Relaxed structures from a DFT study of these cases:
- pseudomorphic Mo on Ir(100)
- Mo (Im-3m)

They can include metastable forms and reference structures, such as a clean host or a free molecule. Learned potentials proposed many of the starting structures, and made any amorphous part.

Whole layers (Ir9Mo), relaxed in r2SCAN+rVV10 with the first 2 atoms held:
10
Lattice="2.7111 0 0 0 2.7111 0 0 0 37.3" pbc="T T F"
Ir 0 0 2
Ir 1.355 1.355 3.917
Ir 0 0 5.828
Ir 1.355 1.355 7.756
Ir 0 0 9.666
Ir 1.355 1.355 11.583
Ir 0 0 13.509
Ir 1.355 1.355 15.391
Ir 0 0 17.37
Mo 1.355 1.355 19.274

Whole layers (Ir9Mo), relaxed in PBEsol with the first 2 atoms held:
10
Lattice="2.7085 0 0 0 2.7085 0 0 0 37.2649" pbc="T T F"
Ir 0 0 1.998
Ir 1.354 1.354 3.913
Ir 0 0 5.821
Ir 1.354 1.354 7.747
Ir 0 0 9.656
Ir 1.354 1.354 11.572
Ir 0 0 13.495
Ir 1.354 1.354 15.376
Ir 0 0 17.352
Mo 1.354 1.354 19.242

Whole layers (Ir9Mo), relaxed in rev-vdW-DF2 with the first 2 atoms held:
10
Lattice="2.7288 0 0 0 2.7288 0 0 0 37.5443" pbc="T T F"
Ir 0 0 2.013
Ir 1.364 1.364 3.943
Ir 0 0 5.865
Ir 1.364 1.364 7.806
Ir 0 0 9.729
Ir 1.364 1.364 11.659
Ir 0 0 13.596
Ir 1.364 1.364 15.491
Ir 0 0 17.485
Mo 1.364 1.364 19.386

Whole layers (Ir9Mo), relaxed in RPBE with the first 2 atoms held:
10
Lattice="2.7481 0 0 0 2.7481 0 0 0 37.8099" pbc="T T F"
Ir 0 0 2.027
Ir 1.374 1.374 3.97
Ir 0 0 5.905
Ir 1.374 1.374 7.859
Ir 0 0 9.795
Ir 1.374 1.374 11.738
Ir 0 0 13.689
Ir 1.374 1.374 15.595
Ir 0 0 17.609
Mo 1.374 1.374 19.516

Whole layers (Ir9Mo2), relaxed in r2SCAN+rVV10 with the first 2 atoms held:
11
Lattice="2.7111 0 0 0 2.7111 0 0 0 37.3" pbc="T T F"
Ir 0 0 2
Ir 1.355 1.355 3.917
Ir 2.71 2.71 5.829
Ir 1.354 1.354 7.758
Ir 2.709 2.709 9.669
Ir 1.353 1.353 11.586
Ir 2.708 2.708 13.514
Ir 1.352 1.352 15.393
Ir 2.707 2.707 17.396
Mo 1.351 1.351 19.277
Mo 2.699 2.699 21.459

Whole layers (Ir9Mo2), relaxed in PBEsol with the first 2 atoms held:
11
Lattice="2.7085 0 0 0 2.7085 0 0 0 37.2649" pbc="T T F"
Ir 0 0 1.998
Ir 1.354 1.354 3.913
Ir 0 0 5.821
Ir 1.355 1.355 7.748
Ir 0 0 9.658
Ir 1.355 1.355 11.573
Ir 0.001 0.001 13.497
Ir 1.355 1.355 15.376
Ir 0.001 0.001 17.374
Mo 1.355 1.355 19.249
Mo 2.706 2.706 21.398

Whole layers (Ir9Mo2), relaxed in rev-vdW-DF2 with the first 2 atoms held:
11
Lattice="2.7288 0 0 0 2.7288 0 0 0 37.5443" pbc="T T F"
Ir 0 0 2.013
Ir 1.364 1.364 3.943
Ir 0 0 5.865
Ir 1.365 1.365 7.807
Ir 0.001 0.001 9.731
Ir 1.365 1.365 11.66
Ir 0.001 0.001 13.599
Ir 1.366 1.366 15.492
Ir 0.002 0.002 17.51
Mo 1.367 1.367 19.391
Mo 2.726 2.726 21.552

Whole layers (Ir9Mo2), relaxed in RPBE with the first 2 atoms held:
11
Lattice="2.7481 0 0 0 2.7481 0 0 0 37.8099" pbc="T T F"
Ir 0 0 2.027
Ir 1.374 1.374 3.97
Ir 0 0 5.905
Ir 1.374 1.374 7.861
Ir 0 0 9.799
Ir 1.374 1.374 11.742
Ir 0 0 13.696
Ir 1.374 1.374 15.599
Ir 0 0 17.638
Mo 1.375 1.375 19.527
Mo 2.743 2.743 21.71

Whole layers (Ir9Mo3), relaxed in r2SCAN+rVV10 with the first 2 atoms held:
12
Lattice="2.7111 0 0 0 2.7111 0 0 0 37.3" pbc="T T F"
Ir 0 0 2
Ir 1.355 1.355 3.917
Ir 0 0 5.829
Ir 1.355 1.355 7.757
Ir 0 0 9.667
Ir 1.356 1.356 11.585
Ir 0 0 13.513
Ir 1.357 1.357 15.393
Ir 2.709 2.709 17.386
Mo 1.351 1.351 19.29
Mo 2.688 2.688 21.523
Mo 0.906 0.906 23.695

Whole layers (Ir9Mo3), relaxed in PBEsol with the first 2 atoms held:
12
Lattice="2.7085 0 0 0 2.7085 0 0 0 37.2649" pbc="T T F"
Ir 0 0 1.998
Ir 1.354 1.354 3.913
Ir 0 0 5.822
Ir 1.354 1.354 7.748
Ir 0 0 9.658
Ir 1.355 1.355 11.574
Ir 0.001 0.001 13.499
Ir 1.356 1.356 15.378
Ir 2.707 2.707 17.368
Mo 1.351 1.351 19.262
Mo 2.695 2.695 21.468
Mo 0.908 0.908 23.618

Whole layers (Ir9Mo3), relaxed in rev-vdW-DF2 with the first 2 atoms held:
12
Lattice="2.7288 0 0 0 2.7288 0 0 0 37.5443" pbc="T T F"
Ir 0 0 2.013
Ir 1.364 1.364 3.943
Ir 2.728 2.728 5.865
Ir 1.363 1.363 7.806
Ir 2.728 2.728 9.73
Ir 1.363 1.363 11.659
Ir 2.727 2.727 13.599
Ir 1.364 1.364 15.492
Ir 2.725 2.725 17.503
Mo 1.357 1.357 19.402
Mo 2.726 2.726 21.622
Mo 0.898 0.898 23.785

Whole layers (Ir9Mo3), relaxed in RPBE with the first 2 atoms held:
12
Lattice="2.7481 0 0 0 2.7481 0 0 0 37.8099" pbc="T T F"
Ir 0 0 2.027
Ir 1.374 1.374 3.97
Ir 0 0 5.906
Ir 1.373 1.373 7.861
Ir 2.748 2.748 9.798
Ir 1.374 1.374 11.742
Ir 2.747 2.747 13.697
Ir 1.375 1.375 15.6
Ir 2.745 2.745 17.631
Mo 1.368 1.368 19.54
Mo 2.746 2.746 21.783
Mo 0.906 0.906 23.959

Whole layers (Ir9Mo), relaxed in r2SCAN+rVV10 with the first 2 atoms held:
10
Lattice="2.7111 0 0 0 2.7111 0 0 0 37.3" pbc="T T F"
Ir 0 0 2
Ir 1.355 1.355 3.917
Ir 0 0 5.828
Ir 1.355 1.355 7.756
Ir 0 0 9.67
Ir 1.355 1.355 11.592
Ir 0 0 13.485
Ir 1.355 1.355 15.448
Mo 0 0 17.405
Ir 1.355 1.355 19.227

Whole layers (Ir9Mo), relaxed in PBEsol with the first 2 atoms held:
10
Lattice="2.7085 0 0 0 2.7085 0 0 0 37.2649" pbc="T T F"
Ir 0 0 1.998
Ir 1.354 1.354 3.913
Ir 0 0 5.82
Ir 1.354 1.354 7.747
Ir 0 0 9.66
Ir 1.354 1.354 11.579
Ir 0 0 13.47
Ir 1.354 1.354 15.43
Mo 0 0 17.382
Ir 1.354 1.354 19.197

Whole layers (Ir9Mo), relaxed in rev-vdW-DF2 with the first 2 atoms held:
10
Lattice="2.7288 0 0 0 2.7288 0 0 0 37.5443" pbc="T T F"
Ir 0 0 2.013
Ir 1.364 1.364 3.943
Ir 0 0 5.864
Ir 1.364 1.364 7.804
Ir 0 0 9.732
Ir 1.364 1.364 11.665
Ir 0 0 13.569
Ir 1.364 1.364 15.55
Mo 0 0 17.505
Ir 1.364 1.364 19.334

Whole layers (Ir9Mo), relaxed in RPBE with the first 2 atoms held:
10
Lattice="2.7481 0 0 0 2.7481 0 0 0 37.8099" pbc="T T F"
Ir 0 0 2.027
Ir 1.374 1.374 3.97
Ir 0 0 5.904
Ir 1.374 1.374 7.859
Ir 0 0 9.8
Ir 1.374 1.374 11.747
Ir 0 0 13.664
Ir 1.374 1.374 15.658
Mo 0 0 17.629
Ir 1.374 1.374 19.465
